Relaxed structures: I4/mmm Th2N2Te(103) on F-43m InP(110)

2 cells of Th2N2Te(103) on 3 of InP(110), with [010] along [1-10]; the film is strained by +1.6% and −1.6% in the plane and +0.5% along its normal. The learned potential PET-MAD placed the film on the substrate, for up to three pairs of terminations. DFT then relaxed up to 6 Å on each side of the interface, with the rest of the substrate held and the rest of the film rigid, and the same atoms of each slab alone.

The interface (33 In, 28 N, 33 P, 14 Te and 28 Th atoms), relaxed in r2SCAN+rVV10:
136
Lattice="4.162 0 0 0 17.658 0 0 0 56" pbc="T T F"
P 2.079 4.235 6.831
P 2.079 10.121 6.831
P 2.079 16.007 6.831
In 4.16 5.468 7.492
In 4.16 11.354 7.492
In 4.16 17.24 7.492
In 2.084 2.93 9.051
In 2.084 8.816 9.051
In 2.084 14.702 9.051
P 0.002 1.466 9.151
P 0.002 7.352 9.151
P 0.002 13.238 9.151
P 2.082 4.383 11.185
In 0.002 5.865 11.245
P 2.082 10.269 11.185
In 0.002 11.752 11.245
P 2.082 16.155 11.185
In 0.002 17.637 11.245
P 0 1.472 13.291
In 2.081 2.943 13.291
P 0 7.357 13.291
In 2.081 8.829 13.291
P 0 13.243 13.291
In 2.081 14.715 13.291
In 0 0 15.372
P 2.081 4.415 15.372
In 0 5.886 15.372
P 2.081 10.3 15.372
In 0 11.772 15.372
P 2.081 16.186 15.372
P 0 1.472 17.453
In 2.081 2.943 17.453
P 0 7.357 17.453
In 2.081 8.829 17.453
P 0 13.243 17.453
In 2.081 14.715 17.453
In 0 0 19.534
P 2.081 4.415 19.534
In 0 5.886 19.534
P 2.081 10.3 19.534
In 0 11.772 19.534
P 2.081 16.186 19.534
P 0 1.472 21.615
In 2.081 2.943 21.615
P 0 7.357 21.615
In 2.081 8.829 21.615
P 0 13.243 21.615
In 2.081 14.715 21.615
In 4.159 0.007 23.708
In 0.013 5.838 23.68
P 2.075 10.321 23.658
In 4.15 11.753 23.652
P 2.077 16.202 23.692
P 2.092 4.338 23.795
P 0.086 7.438 25.634
P 4.092 13.235 25.695
In 1.995 14.662 25.713
In 2.169 8.902 25.761
P 0.022 1.382 25.902
In 2.122 2.89 25.953
In 0.107 11.669 27.665
In 4.015 17.334 27.765
P 2.058 4.587 27.903
In 0.023 6.343 27.894
P 2.184 10.228 27.945
P 1.95 15.809 27.968
N 2.343 4.121 29.57
N 0.133 12.627 29.712
Te 2.998 0.511 30.421
Th 0.264 3.41 30.358
Th 0.141 14.876 30.398
Th 2.214 11.837 30.49
Th 2.279 6.477 30.561
Te 0.168 9.109 30.875
N 2.226 14.068 31.189
N 0.208 5.42 31.272
N 0.176 15.542 32.678
N 2.272 6.726 32.833
Te 2.183 3 33.355
Th 0.178 0.098 33.484
Th 2.268 8.963 33.534
Te 0.175 11.896 33.529
Th 2.247 14.717 33.463
Th 0.191 5.923 33.579
N 2.266 16.949 34.228
N 0.187 8.104 34.326
N 0.184 0.679 35.776
N 2.265 9.508 35.776
Th 0.186 2.87 36.497
Te 2.267 5.805 36.527
Th 0.185 8.709 36.543
Th 2.267 11.7 36.497
Te 0.186 14.634 36.527
Th 2.266 17.538 36.543
N 2.263 2.076 37.262
N 0.182 10.905 37.262
N 0.184 3.437 38.777
N 2.265 12.266 38.777
Th 2.266 2.639 39.545
Th 0.186 5.629 39.498
Te 2.267 8.563 39.528
Th 0.185 11.468 39.545
Th 2.267 14.458 39.498
Te 0.186 17.392 39.528
N 2.263 4.834 40.264
N 0.182 13.663 40.264
N 0.184 6.195 41.779
N 2.265 15.024 41.779
Te 0.186 2.492 42.53
Th 2.266 5.397 42.547
Th 0.186 8.387 42.5
Te 2.267 11.321 42.53
Th 0.185 14.226 42.547
Th 2.267 17.216 42.5
N 2.263 7.592 43.265
N 0.182 16.421 43.265
N 2.267 0.116 44.751
N 0.186 8.945 44.751
Th 2.267 2.304 45.437
Th 0.186 11.133 45.437
Te 0.201 5.228 45.547
Th 2.263 8.105 45.532
Te 2.282 14.056 45.547
Th 0.182 16.934 45.532
N 0.185 1.523 46.221
N 2.266 10.352 46.221
N 2.267 2.832 47.74
N 0.186 11.661 47.74
Th 0.182 1.988 48.439
Th 2.263 10.817 48.439
Th 2.266 4.959 48.539
Te 0.203 8.013 48.453
Th 0.185 13.788 48.539
Te 2.284 16.842 48.453
N 0.187 4.212 49.195
N 2.268 13.041 49.195

The strained slab of I4/mmm Th2N2Te(103) alone (28 N, 14 Te and 28 Th atoms), relaxed in r2SCAN+rVV10:
70
Lattice="4.162 0 0 0 17.658 0 0 0 33.6" pbc="T T F"
N 2.277 3.933 7.17
N 0.196 12.762 7.17
Th 0.196 3.16 7.82
Th 2.277 11.989 7.82
Te 2.279 0.136 7.857
Th 2.277 6.145 7.884
Te 0.198 8.965 7.857
Th 0.196 14.974 7.884
N 0.197 5.295 8.59
N 2.278 14.124 8.59
N 2.277 6.614 10.117
N 0.196 15.443 10.117
Th 0.196 0.038 10.767
Te 2.278 2.93 10.771
Th 2.277 8.867 10.767
Te 0.197 11.759 10.771
Th 0.196 5.828 10.889
Th 2.277 14.657 10.889
N 0.196 8.042 11.56
N 2.277 16.871 11.56
N 0.195 0.587 13.053
N 2.276 9.416 13.053
Th 0.197 2.779 13.774
Te 2.278 5.713 13.804
Th 0.196 8.617 13.82
Th 2.278 11.608 13.774
Te 0.197 14.542 13.804
Th 2.277 17.447 13.82
N 2.274 1.984 14.539
N 0.193 10.813 14.539
N 0.195 3.345 16.055
N 2.276 12.174 16.055
Th 2.277 2.547 16.822
Th 0.197 5.537 16.776
Te 2.278 8.471 16.806
Th 0.196 11.376 16.822
Th 2.278 14.366 16.776
Te 0.197 17.3 16.806
N 2.274 4.742 17.541
N 0.193 13.571 17.541
N 0.195 6.103 19.056
N 2.276 14.932 19.056
Te 0.197 2.4 19.808
Th 2.277 5.305 19.824
Th 0.197 8.295 19.777
Te 2.278 11.229 19.808
Th 0.196 14.134 19.824
Th 2.278 17.124 19.777
N 2.274 7.5 20.543
N 0.193 16.329 20.543
N 2.278 0.025 22.029
N 0.197 8.854 22.029
Th 2.277 2.212 22.714
Th 0.196 11.041 22.714
Te 0.212 5.136 22.824
Th 2.274 8.013 22.809
Te 2.293 13.965 22.824
Th 0.193 16.842 22.809
N 0.196 1.431 23.498
N 2.277 10.26 23.498
N 2.278 2.74 25.017
N 0.197 11.569 25.017
Th 0.192 1.896 25.716
Te 0.214 7.921 25.73
Th 2.273 10.725 25.716
Te 2.295 16.75 25.73
Th 2.277 4.867 25.816
Th 0.196 13.696 25.816
N 0.198 4.12 26.472
N 2.279 12.949 26.472
